Relaxed structures: R-3m Y2C(0001) on Pmn21 Cu2CdSiS4(010)

4 cells of Y2C(0001) on 1 of Cu2CdSiS4(010), with [10-10] along [001]; the film is strained by +5.0% and −0.5% in the plane and −1.3% along its normal. The learned potential PET-MAD placed the film on the substrate, for up to three pairs of terminations. DFT then relaxed up to 6 Å on each side of the interface, with the rest of the substrate held and the rest of the film rigid, and the same atoms of each slab alone.

The interface (8 C, 8 Cd, 16 Cu, 32 S, 8 Si and 16 Y atoms), relaxed in r2SCAN+rVV10:
88
Lattice="6.2235 0 0 0 7.5793 0 0 0 48" pbc="T T F"
S 0.816 1.709 6.841
S 0.82 5.879 6.84
Cu 2.896 1.845 7.581
Cu 2.897 5.731 7.587
S 4.141 7.578 7.59
Si 0.065 0.003 7.861
Cd 0.116 3.796 8.095
S 3.764 3.788 8.25
S 0.582 0.005 9.968
Cd 3.135 0.001 9.999
Si 3.155 3.791 10.307
S 1.025 3.792 10.476
Cu 0.011 1.859 11.157
Cu 0.01 5.728 11.155
S 3.961 2.068 11.287
S 3.96 5.515 11.285
S 0.84 1.698 13.308
S 0.84 5.881 13.308
Cu 3.109 1.911 13.417
Cu 3.109 5.668 13.417
S 4.133 0 14.148
Si 0.042 0 14.333
Cd 0.018 3.79 14.521
S 3.707 3.79 14.592
S 0.595 0 16.402
Cd 3.13 0 16.473
Si 3.154 3.79 16.661
S 1.022 3.79 16.846
Cu 6.221 1.879 17.577
Cu 6.221 5.7 17.577
S 3.952 2.091 17.686
S 3.952 5.488 17.686
S 0.84 1.698 19.723
S 0.84 5.881 19.723
Cu 3.109 1.911 19.832
Cu 3.109 5.668 19.832
S 4.133 0 20.563
Si 0.042 0 20.748
Cd 0.018 3.79 20.936
S 3.707 3.79 21.007
S 0.595 0 22.817
Cd 3.13 0 22.888
Si 3.154 3.79 23.076
S 1.022 3.79 23.261
Cu 6.221 1.879 23.992
Cu 6.221 5.7 23.992
S 3.952 2.091 24.101
S 3.952 5.488 24.101
S 0.801 1.737 26.166
S 0.801 5.843 26.166
Cu 3.072 2.013 26.261
Cu 3.071 5.567 26.261
S 4.056 0 26.806
Si 6.181 0 27.056
S 3.997 3.79 27.362
Cd 0.301 3.789 27.818
Cd 2.837 0.002 28.972
Si 2.631 3.791 29.016
S 0.269 0.002 29.25
Cu 5.59 1.821 30.212
Cu 5.589 5.762 30.211
S 3.332 2.079 30.432
S 3.332 5.504 30.432
S 0.29 3.792 30.814
Y 4.387 0.003 32.562
Y 1.29 1.959 32.583
Y 4.431 3.792 32.561
Y 1.29 5.626 32.583
C 2.331 0.003 33.796
C 5.412 1.872 33.9
C 2.305 3.792 33.906
C 5.412 5.713 33.899
Y 0.231 0.003 35.199
Y 3.334 1.894 35.21
Y 0.222 3.792 35.239
Y 3.334 5.691 35.21
Y 2.368 0.004 38.548
Y 5.479 1.899 38.548
Y 2.368 3.794 38.548
Y 5.479 5.689 38.548
C 0.29 0.004 39.923
C 3.402 1.899 39.923
C 0.29 3.793 39.923
C 3.402 5.688 39.923
Y 4.439 0.004 41.181
Y 1.327 1.899 41.181
Y 4.439 3.794 41.181
Y 1.327 5.688 41.181

The strained slab of R-3m Y2C(0001) alone (8 C and 16 Y atoms), relaxed in r2SCAN+rVV10:
24
Lattice="6.2235 0 0 0 7.5793 0 0 0 22.4" pbc="T T F"
Y 4.359 0.009 6.957
Y 1.247 1.904 6.957
Y 4.359 3.799 6.957
Y 1.247 5.693 6.957
C 2.263 0.009 8.121
C 5.375 1.904 8.12
C 2.263 3.799 8.12
C 5.374 5.694 8.12
Y 0.203 0.01 9.58
Y 3.315 1.904 9.58
Y 0.203 3.799 9.58
Y 3.315 5.694 9.58
Y 2.316 0.022 12.875
Y 5.428 1.917 12.875
Y 2.316 3.812 12.875
Y 5.428 5.707 12.875
C 0.238 0.022 14.249
C 3.35 1.917 14.249
C 0.238 3.811 14.249
C 3.35 5.706 14.249
Y 4.387 0.022 15.508
Y 1.275 1.917 15.508
Y 4.387 3.812 15.508
Y 1.275 5.706 15.508
